Relaxed surfaces of ThCa4B10C10 (P4/m)

Miller indices refer to the conventional cell with roughly a = 11.9 Å, c = 3.8 Å. A slab's termination, or an adsorbate's site, needn't be the most stable one. Unless it was free, the lattice is the bulk crystal's, which may come from another functional.

A (001) slab (40 B, 40 C, 16 Ca and 4 Th atoms), relaxed in RPBE with the first 50 atoms held:
100
Lattice="12.0639 0 0 0 12.0639 0 0 0 21.3334" pbc="T T F"
C 10.05 0.06 9.714
C 7.194 0.382 9.714
B 8.636 0.886 9.714
B 5.699 1.003 9.714
B 1.571 1.422 9.714
B 10.641 1.571 9.714
C 0.06 2.014 9.714
C 9.251 2.376 9.714
C 5.215 2.453 9.714
C 2.376 2.813 9.714
B 3.829 3.271 9.714
B 0.886 3.428 9.714
B 8.792 3.829 9.714
B 5.838 3.926 9.714
C 7.286 4.461 9.714
C 4.461 4.778 9.714
C 0.382 4.87 9.714
C 9.611 5.215 9.714
B 11.061 5.699 9.714
B 8.138 5.838 9.714
B 3.926 6.226 9.714
B 1.003 6.365 9.714
C 2.453 6.849 9.714
C 11.682 7.194 9.714
C 7.603 7.286 9.714
C 4.778 7.603 9.714
B 6.226 8.138 9.714
B 3.271 8.235 9.714
B 11.178 8.636 9.714
B 8.235 8.792 9.714
C 9.687 9.251 9.714
C 6.849 9.611 9.714
C 2.813 9.687 9.714
C 12.004 10.05 9.714
B 1.422 10.493 9.714
B 10.493 10.641 9.714
B 6.365 11.061 9.714
B 3.428 11.178 9.714
C 4.87 11.682 9.714
C 2.014 12.004 9.714
Th 0 0 11.619
Ca 3.656 1.224 11.619
Ca 7.233 2.371 11.619
Ca 10.84 3.656 11.619
Ca 2.371 4.831 11.619
Th 6.032 6.032 11.619
Ca 9.693 7.233 11.619
Ca 1.224 8.408 11.619
Ca 4.831 9.693 11.619
Ca 8.408 10.84 11.619
Th 0 0 7.951
Ca 3.621 1.227 7.954
Ca 7.235 2.401 7.955
Ca 10.837 3.621 7.954
Ca 2.401 4.829 7.955
Th 6.032 6.032 7.953
Ca 9.663 7.235 7.955
Ca 1.227 8.443 7.954
Ca 4.829 9.663 7.955
Ca 8.443 10.837 7.954
C 10.022 0.056 13.208
C 0.056 2.042 13.208
C 7.304 4.436 13.204
C 4.436 4.76 13.204
C 7.628 7.304 13.204
C 4.76 7.628 13.204
C 12.008 10.022 13.208
C 2.042 12.008 13.208
B 1.576 1.42 13.326
B 10.643 1.576 13.326
B 5.842 3.923 13.331
B 8.141 5.842 13.331
B 3.923 6.222 13.331
B 6.222 8.141 13.331
B 1.42 10.488 13.326
B 10.488 10.643 13.326
C 7.164 0.373 13.394
B 8.64 0.87 13.401
B 5.692 1.014 13.446
C 9.26 2.335 13.353
C 5.197 2.488 13.355
C 2.335 2.804 13.353
B 3.818 3.288 13.39
B 0.87 3.424 13.401
B 8.776 3.818 13.39
C 0.373 4.9 13.394
C 9.576 5.197 13.355
B 11.049 5.692 13.446
B 1.014 6.372 13.446
C 2.488 6.867 13.355
C 11.691 7.164 13.394
B 3.288 8.246 13.39
B 11.194 8.64 13.401
B 8.246 8.776 13.39
C 9.729 9.26 13.353
C 6.867 9.576 13.355
C 2.804 9.729 13.353
B 6.372 11.049 13.446
B 3.424 11.194 13.401
C 4.9 11.691 13.394

A (001) slab (40 B, 40 C, 16 Ca and 4 Th atoms), relaxed in RPBE with the first 50 atoms held:
100
Lattice="12.0639 0 0 0 12.0639 0 0 0 21.3334" pbc="T T F"
Th 0 0 6.701
Ca 3.621 1.227 6.704
Ca 7.235 2.401 6.705
Ca 10.837 3.621 6.704
Ca 2.401 4.829 6.705
Th 6.032 6.032 6.703
Ca 9.663 7.235 6.705
Ca 1.227 8.443 6.704
Ca 4.829 9.663 6.705
Ca 8.443 10.837 6.704
C 10.05 0.06 8.464
C 7.194 0.382 8.464
B 8.636 0.886 8.464
B 5.699 1.003 8.464
B 1.571 1.422 8.464
B 10.641 1.571 8.464
C 0.06 2.014 8.464
C 9.251 2.376 8.464
C 5.215 2.453 8.464
C 2.376 2.813 8.464
B 3.829 3.271 8.464
B 0.886 3.428 8.464
B 8.792 3.829 8.464
B 5.838 3.926 8.464
C 7.286 4.461 8.464
C 4.461 4.778 8.464
C 0.382 4.87 8.464
C 9.611 5.215 8.464
B 11.061 5.699 8.464
B 8.138 5.838 8.464
B 3.926 6.226 8.464
B 1.003 6.365 8.464
C 2.453 6.849 8.464
C 11.682 7.194 8.464
C 7.603 7.286 8.464
C 4.778 7.603 8.464
B 6.226 8.138 8.464
B 3.271 8.235 8.464
B 11.178 8.636 8.464
B 8.235 8.792 8.464
C 9.687 9.251 8.464
C 6.849 9.611 8.464
C 2.813 9.687 8.464
C 12.004 10.05 8.464
B 1.422 10.493 8.464
B 10.493 10.641 8.464
B 6.365 11.061 8.464
B 3.428 11.178 8.464
C 4.87 11.682 8.464
C 2.014 12.004 8.464
Ca 3.678 1.228 10.553
Ca 7.249 2.367 10.562
Ca 10.836 3.678 10.553
Ca 2.367 4.815 10.562
Ca 9.697 7.249 10.562
Ca 1.228 8.385 10.553
Ca 4.815 9.697 10.562
Ca 8.385 10.836 10.553
Th 0 0 10.673
Th 6.032 6.032 10.681
C 10.019 0.055 12.142
C 0.055 2.045 12.142
C 12.009 10.019 12.142
C 2.045 12.009 12.142
C 7.303 4.435 12.151
C 4.435 4.761 12.151
C 7.629 7.303 12.151
C 4.761 7.629 12.151
C 7.167 0.374 12.269
B 8.639 0.873 12.304
B 5.695 1.008 12.341
B 1.59 1.426 12.272
B 10.638 1.59 12.272
C 9.259 2.342 12.259
C 5.2 2.481 12.269
C 2.342 2.805 12.259
B 3.822 3.283 12.312
B 0.873 3.425 12.304
B 8.781 3.822 12.312
B 5.846 3.911 12.287
C 0.374 4.897 12.269
C 9.583 5.2 12.269
B 11.056 5.695 12.341
B 8.153 5.846 12.287
B 3.911 6.218 12.287
B 1.008 6.369 12.341
C 2.481 6.864 12.269
C 11.69 7.167 12.269
B 3.283 8.242 12.312
B 6.218 8.153 12.287
B 11.191 8.639 12.304
B 8.242 8.781 12.312
C 9.722 9.259 12.259
C 6.864 9.583 12.269
C 2.805 9.722 12.259
B 1.426 10.474 12.272
B 10.474 10.638 12.272
B 6.369 11.056 12.341
B 3.425 11.191 12.304
C 4.897 11.69 12.269

A (001) slab (40 B, 40 C, 16 Ca and 4 Th atoms), relaxed in RPBE with the first 50 atoms held:
100
Lattice="12.0639 0 0 0 12.0639 0 0 0 21.3334" pbc="T T F"
B 5.692 1.014 6.637
B 11.049 5.692 6.637
B 1.014 6.372 6.637
B 6.372 11.049 6.637
C 7.164 0.373 6.689
B 8.64 0.87 6.683
C 9.26 2.335 6.73
C 5.197 2.488 6.728
C 2.335 2.804 6.73
B 3.818 3.288 6.693
B 0.87 3.424 6.683
B 8.776 3.818 6.693
C 0.373 4.9 6.689
C 9.576 5.197 6.728
C 2.488 6.867 6.728
C 11.691 7.164 6.689
B 3.288 8.246 6.693
B 11.194 8.64 6.683
B 8.246 8.776 6.693
C 9.729 9.26 6.73
C 6.867 9.576 6.728
C 2.804 9.729 6.73
B 3.424 11.194 6.683
C 4.9 11.691 6.689
B 1.576 1.42 6.757
B 10.643 1.576 6.757
B 5.842 3.923 6.752
B 8.141 5.842 6.752
B 3.923 6.222 6.752
B 6.222 8.141 6.752
B 1.42 10.488 6.757
B 10.488 10.643 6.757
C 10.022 0.056 6.876
C 0.056 2.042 6.876
C 7.304 4.436 6.879
C 4.436 4.76 6.879
C 7.628 7.304 6.879
C 4.76 7.628 6.879
C 12.008 10.022 6.876
C 2.042 12.008 6.876
Th 0 0 8.464
Ca 3.656 1.224 8.464
Ca 7.233 2.371 8.464
Ca 10.84 3.656 8.464
Ca 2.371 4.831 8.464
Th 6.032 6.032 8.464
Ca 9.693 7.233 8.464
Ca 1.224 8.408 8.464
Ca 4.831 9.693 8.464
Ca 8.408 10.84 8.464
C 10.056 0.057 10.619
C 7.201 0.379 10.582
B 8.645 0.886 10.581
B 5.702 1.002 10.561
B 1.566 1.424 10.58
B 10.64 1.566 10.58
C 0.057 2.008 10.619
C 9.25 2.384 10.596
C 5.223 2.45 10.597
C 2.384 2.814 10.596
B 3.838 3.275 10.581
B 0.886 3.419 10.581
B 8.789 3.838 10.581
B 5.836 3.931 10.589
C 7.282 4.465 10.629
C 4.465 4.782 10.629
C 0.379 4.863 10.582
C 9.614 5.223 10.597
B 11.062 5.702 10.561
B 8.133 5.836 10.589
B 3.931 6.228 10.589
B 1.002 6.362 10.561
C 2.45 6.841 10.597
C 11.685 7.201 10.582
C 7.599 7.282 10.629
C 4.782 7.599 10.629
B 6.228 8.133 10.589
B 3.275 8.226 10.581
B 11.178 8.645 10.581
B 8.226 8.789 10.581
C 9.68 9.25 10.596
C 6.841 9.614 10.597
C 2.814 9.68 10.596
C 12.007 10.056 10.619
B 1.424 10.498 10.58
B 10.498 10.64 10.58
B 6.362 11.062 10.561
B 3.419 11.178 10.581
C 4.863 11.685 10.582
C 2.008 12.007 10.619
Th 0 0 12.288
Ca 3.632 1.231 12.301
Ca 7.236 2.394 12.303
Ca 10.833 3.632 12.301
Ca 2.394 4.828 12.303
Th 6.032 6.032 12.294
Ca 9.67 7.236 12.303
Ca 1.231 8.432 12.301
Ca 4.828 9.67 12.303
Ca 8.432 10.833 12.301

A (001) slab with C added as an adsorbate (40 B, 41 C, 16 Ca and 4 Th atoms), relaxed in RPBE with the first 50 atoms held:
101
Lattice="12.0639 0 0 0 12.0639 0 0 0 21.3334" pbc="T T F"
Th 0 0 6.701
Ca 3.621 1.227 6.704
Ca 7.235 2.401 6.705
Ca 10.837 3.621 6.704
Ca 2.401 4.829 6.705
Th 6.032 6.032 6.703
Ca 9.663 7.235 6.705
Ca 1.227 8.443 6.704
Ca 4.829 9.663 6.705
Ca 8.443 10.837 6.704
C 10.05 0.06 8.464
C 7.194 0.382 8.464
B 8.636 0.886 8.464
B 5.699 1.003 8.464
B 1.571 1.422 8.464
B 10.641 1.571 8.464
C 0.06 2.014 8.464
C 9.251 2.376 8.464
C 5.215 2.453 8.464
C 2.376 2.813 8.464
B 3.829 3.271 8.464
B 0.886 3.428 8.464
B 8.792 3.829 8.464
B 5.838 3.926 8.464
C 7.286 4.461 8.464
C 4.461 4.778 8.464
C 0.382 4.87 8.464
C 9.611 5.215 8.464
B 11.061 5.699 8.464
B 8.138 5.838 8.464
B 3.926 6.226 8.464
B 1.003 6.365 8.464
C 2.453 6.849 8.464
C 11.682 7.194 8.464
C 7.603 7.286 8.464
C 4.778 7.603 8.464
B 6.226 8.138 8.464
B 3.271 8.235 8.464
B 11.178 8.636 8.464
B 8.235 8.792 8.464
C 9.687 9.251 8.464
C 6.849 9.611 8.464
C 2.813 9.687 8.464
C 12.004 10.05 8.464
B 1.422 10.493 8.464
B 10.493 10.641 8.464
B 6.365 11.061 8.464
B 3.428 11.178 8.464
C 4.87 11.682 8.464
C 2.014 12.004 8.464
Ca 8.498 10.833 10.428
Ca 3.652 1.248 10.531
Ca 2.36 4.806 10.548
Ca 9.748 7.215 10.467
Ca 1.215 8.381 10.542
Ca 4.734 9.673 10.512
Th 12.031 0.03 10.626
Ca 7.251 2.34 10.573
Ca 10.834 3.699 10.564
Th 6.019 6.042 10.673
C 10.03 0.07 12.148
C 0.039 2.076 12.091
C 7.286 4.45 12.139
C 4.44 4.721 12.1
C 1.941 12.031 12.096
C 9.258 2.381 12.232
C 2.344 2.802 12.249
C 0.364 4.918 12.243
C 9.567 5.246 12.249
C 11.672 7.203 12.248
C 4.763 7.596 12.199
C 2.767 9.71 12.187
C 11.978 10.039 12.168
B 1.393 10.471 12.246
B 1.532 1.456 12.26
B 10.631 1.625 12.254
C 5.236 2.418 12.258
B 3.833 3.237 12.303
B 0.872 3.449 12.282
B 5.846 3.881 12.262
B 8.772 3.856 12.285
B 11.05 5.723 12.333
B 3.895 6.172 12.285
B 0.996 6.374 12.329
C 2.479 6.853 12.253
B 3.269 8.231 12.305
B 11.239 8.661 12.348
C 9.672 9.322 12.34
B 10.504 10.671 12.334
B 8.698 0.914 12.37
B 8.128 5.84 12.368
C 7.588 7.345 12.435
B 3.22 11.216 12.364
C 7.245 0.313 12.488
B 5.717 0.945 12.514
B 6.173 8.084 12.594
B 8.588 8.435 12.55
C 4.666 11.776 12.668
B 7.093 10.94 12.787
C 6.252 9.667 12.904
C 5.325 10.638 12.93

A (001) slab with C added as an adsorbate (40 B, 41 C, 16 Ca and 4 Th atoms), relaxed in RPBE with the first 50 atoms held:
101
Lattice="12.0639 0 0 0 12.0639 0 0 0 21.3334" pbc="T T F"
Th 0 0 6.701
Ca 3.621 1.227 6.704
Ca 7.235 2.401 6.705
Ca 10.837 3.621 6.704
Ca 2.401 4.829 6.705
Th 6.032 6.032 6.703
Ca 9.663 7.235 6.705
Ca 1.227 8.443 6.704
Ca 4.829 9.663 6.705
Ca 8.443 10.837 6.704
C 10.05 0.06 8.464
C 7.194 0.382 8.464
B 8.636 0.886 8.464
B 5.699 1.003 8.464
B 1.571 1.422 8.464
B 10.641 1.571 8.464
C 0.06 2.014 8.464
C 9.251 2.376 8.464
C 5.215 2.453 8.464
C 2.376 2.813 8.464
B 3.829 3.271 8.464
B 0.886 3.428 8.464
B 8.792 3.829 8.464
B 5.838 3.926 8.464
C 7.286 4.461 8.464
C 4.461 4.778 8.464
C 0.382 4.87 8.464
C 9.611 5.215 8.464
B 11.061 5.699 8.464
B 8.138 5.838 8.464
B 3.926 6.226 8.464
B 1.003 6.365 8.464
C 2.453 6.849 8.464
C 11.682 7.194 8.464
C 7.603 7.286 8.464
C 4.778 7.603 8.464
B 6.226 8.138 8.464
B 3.271 8.235 8.464
B 11.178 8.636 8.464
B 8.235 8.792 8.464
C 9.687 9.251 8.464
C 6.849 9.611 8.464
C 2.813 9.687 8.464
C 12.004 10.05 8.464
B 1.422 10.493 8.464
B 10.493 10.641 8.464
B 6.365 11.061 8.464
B 3.428 11.178 8.464
C 4.87 11.682 8.464
C 2.014 12.004 8.464
Ca 3.696 1.226 10.549
Ca 10.859 3.717 10.537
Ca 2.383 4.815 10.54
Ca 1.197 8.356 10.541
Th 0.011 0.003 10.594
Ca 7.295 2.362 10.636
Ca 9.665 7.279 10.563
Ca 4.795 9.697 10.557
Ca 8.388 10.805 10.581
Th 6.032 6.015 10.684
C 0.102 2.065 12.044
C 4.739 7.621 12.122
C 11.969 10.01 12.086
C 1.984 11.995 12.079
C 10.117 0.082 12.151
B 1.586 1.426 12.22
B 10.707 1.634 12.197
C 9.366 2.458 12.238
C 2.36 2.805 12.221
C 7.308 4.429 12.178
C 4.457 4.737 12.159
C 0.371 4.904 12.242
C 7.594 7.337 12.168
C 2.735 9.675 12.17
B 1.377 10.449 12.217
B 3.294 11.14 12.238
B 3.827 3.274 12.309
B 0.895 3.439 12.251
B 5.857 3.884 12.349
B 8.816 3.891 12.322
C 9.575 5.265 12.257
B 11.054 5.725 12.329
B 8.139 5.884 12.309
B 3.909 6.193 12.289
B 0.999 6.364 12.334
C 2.477 6.832 12.26
C 11.679 7.182 12.264
B 3.252 8.214 12.266
B 6.183 8.156 12.284
B 11.154 8.645 12.289
C 9.677 9.289 12.272
B 10.495 10.647 12.283
C 5.195 2.43 12.354
B 8.199 8.817 12.379
C 6.793 9.618 12.353
C 4.736 11.641 12.394
B 5.404 0.95 12.697
B 9.067 1.043 12.739
B 6.088 10.936 12.691
C 6.789 0.256 13.279
C 7.938 0.635 13.646

A (001) slab with C added as an adsorbate (40 B, 41 C, 16 Ca and 4 Th atoms), relaxed in RPBE with the first 50 atoms held:
101
Lattice="12.0639 0 0 0 12.0639 0 0 0 21.3334" pbc="T T F"
Th 0 0 6.701
Ca 3.621 1.227 6.704
Ca 7.235 2.401 6.705
Ca 10.837 3.621 6.704
Ca 2.401 4.829 6.705
Th 6.032 6.032 6.703
Ca 9.663 7.235 6.705
Ca 1.227 8.443 6.704
Ca 4.829 9.663 6.705
Ca 8.443 10.837 6.704
C 10.05 0.06 8.464
C 7.194 0.382 8.464
B 8.636 0.886 8.464
B 5.699 1.003 8.464
B 1.571 1.422 8.464
B 10.641 1.571 8.464
C 0.06 2.014 8.464
C 9.251 2.376 8.464
C 5.215 2.453 8.464
C 2.376 2.813 8.464
B 3.829 3.271 8.464
B 0.886 3.428 8.464
B 8.792 3.829 8.464
B 5.838 3.926 8.464
C 7.286 4.461 8.464
C 4.461 4.778 8.464
C 0.382 4.87 8.464
C 9.611 5.215 8.464
B 11.061 5.699 8.464
B 8.138 5.838 8.464
B 3.926 6.226 8.464
B 1.003 6.365 8.464
C 2.453 6.849 8.464
C 11.682 7.194 8.464
C 7.603 7.286 8.464
C 4.778 7.603 8.464
B 6.226 8.138 8.464
B 3.271 8.235 8.464
B 11.178 8.636 8.464
B 8.235 8.792 8.464
C 9.687 9.251 8.464
C 6.849 9.611 8.464
C 2.813 9.687 8.464
C 12.004 10.05 8.464
B 1.422 10.493 8.464
B 10.493 10.641 8.464
B 6.365 11.061 8.464
B 3.428 11.178 8.464
C 4.87 11.682 8.464
C 2.014 12.004 8.464
Ca 3.7 1.217 10.539
Ca 1.238 8.418 10.462
Ca 4.818 9.697 10.536
Ca 8.368 10.852 10.547
Ca 7.27 2.396 10.557
Ca 2.36 4.79 10.615
Ca 9.717 7.247 10.586
Th 12.057 12.039 10.608
Ca 10.825 3.708 10.66
Th 6.002 6.038 10.656
C 10.01 0.074 12.092
C 0.078 1.952 12.144
C 7.296 4.462 12.126
C 7.595 7.334 12.104
C 12 10.03 12.104
C 2.055 11.967 12.055
B 1.614 1.377 12.188
C 2.428 2.725 12.233
C 4.409 4.775 12.17
C 4.742 7.623 12.163
C 9.692 9.285 12.217
C 2.808 9.706 12.223
B 1.424 10.466 12.233
B 10.46 10.65 12.235
C 4.9 11.701 12.241
C 7.176 0.395 12.268
B 8.644 0.906 12.289
B 5.713 1.021 12.326
B 10.642 1.563 12.275
C 9.281 2.386 12.254
C 5.235 2.496 12.251
B 3.865 3.266 12.312
B 5.853 3.932 12.289
C 9.538 5.295 12.349
B 8.103 5.884 12.252
B 6.196 8.17 12.273
B 3.305 8.258 12.335
B 11.158 8.698 12.32
B 8.216 8.803 12.278
C 6.839 9.601 12.253
B 6.365 11.074 12.332
B 3.433 11.178 12.252
B 8.776 3.865 12.363
B 3.904 6.234 12.351
C 2.441 6.861 12.373
C 11.657 7.228 12.513
B 1.031 6.886 12.667
B 1.023 3.04 12.758
B 10.83 5.93 12.923
C 0.472 4.076 13.717
C 11.706 4.992 13.759

A (001) slab (40 B, 40 C, 16 Ca and 4 Th atoms), relaxed in RPBE with the first 50 atoms held:
100
Lattice="12.0639 0 0 0 12.0639 0 0 0 21.3334" pbc="T T F"
Th 0 0 6.701
Ca 3.621 1.227 6.704
Ca 7.235 2.401 6.705
Ca 10.837 3.621 6.704
Ca 2.401 4.829 6.705
Th 6.032 6.032 6.703
Ca 9.663 7.235 6.705
Ca 1.227 8.443 6.704
Ca 4.829 9.663 6.705
Ca 8.443 10.837 6.704
C 10.05 0.06 8.464
C 7.194 0.382 8.464
B 8.636 0.886 8.464
B 5.699 1.003 8.464
B 1.571 1.422 8.464
B 10.641 1.571 8.464
C 0.06 2.014 8.464
C 9.251 2.376 8.464
C 5.215 2.453 8.464
C 2.376 2.813 8.464
B 3.829 3.271 8.464
B 0.886 3.428 8.464
B 8.792 3.829 8.464
B 5.838 3.926 8.464
C 7.286 4.461 8.464
C 4.461 4.778 8.464
C 0.382 4.87 8.464
C 9.611 5.215 8.464
B 11.061 5.699 8.464
B 8.138 5.838 8.464
B 3.926 6.226 8.464
B 1.003 6.365 8.464
C 2.453 6.849 8.464
C 11.682 7.194 8.464
C 7.603 7.286 8.464
C 4.778 7.603 8.464
B 6.226 8.138 8.464
B 3.271 8.235 8.464
B 11.178 8.636 8.464
B 8.235 8.792 8.464
C 9.687 9.251 8.464
C 6.849 9.611 8.464
C 2.813 9.687 8.464
C 12.004 10.05 8.464
B 1.422 10.493 8.464
B 10.493 10.641 8.464
B 6.365 11.061 8.464
B 3.428 11.178 8.464
C 4.87 11.682 8.464
C 2.014 12.004 8.464
Ca 10.794 3.626 10.469
Ca 1.251 8.434 10.459
Ca 3.665 1.242 10.554
Ca 7.242 2.368 10.56
Ca 2.304 4.824 10.624
Ca 9.728 7.244 10.57
Ca 4.832 9.703 10.551
Ca 8.393 10.831 10.559
Th 6.032 6.033 10.665
Th -0.001 12.045 10.661
C 10.025 0.042 12.13
C 7.315 4.442 12.137
C 2.036 11.992 12.129
C 9.261 2.339 12.25
C 4.427 4.782 12.168
C 9.603 5.194 12.219
C 7.641 7.301 12.154
C 4.78 7.632 12.171
C 12.016 9.995 12.152
C 7.168 0.38 12.251
B 8.643 0.871 12.286
B 5.698 1.019 12.334
B 1.593 1.414 12.32
B 10.631 1.574 12.32
C 0.044 1.989 12.261
C 5.205 2.494 12.271
C 2.363 2.784 12.299
B 3.829 3.297 12.336
B 8.792 3.819 12.288
B 5.852 3.928 12.295
B 8.167 5.856 12.279
B 3.946 6.243 12.349
B 6.239 8.157 12.296
B 8.239 8.787 12.314
C 9.714 9.251 12.255
C 6.864 9.591 12.263
C 2.817 9.715 12.254
B 1.43 10.455 12.283
B 10.484 10.621 12.275
B 6.368 11.063 12.334
B 3.429 11.193 12.289
C 4.896 11.699 12.254
B 11.097 5.656 12.443
C 2.497 6.86 12.38
C 11.715 7.165 12.437
B 3.347 8.274 12.352
B 11.164 8.644 12.369
B 0.92 3.381 12.452
C 0.123 4.606 12.476
B 1.081 6.862 12.6
